Relaxed crystal structures

Tl3AsO4 (P63), relaxed in HSE06:
{"group": "P6_3", "cell": {"a": 9.134, "c": 5.273}, "sites": [["Tl", "6c", 0.0911, 0.3781, 0], ["As", "2b", "1/3", "2/3", 0.4973], ["O", "2b", "1/3", "2/3", 0.1739], ["O", "6c", 0.1329, 0.542, 0.5997]]}

Tl3PO4 (P63), relaxed in HSE06:
{"group": "P6_3", "cell": {"a": 8.855, "c": 5.124}, "sites": [["Tl", "6c", 0.0918, 0.3724, 0], ["P", "2b", "1/3", "2/3", 0.4962], ["O", "2b", "1/3", "2/3", 0.1921], ["O", "6c", 0.1445, 0.5499, 0.5929]]}
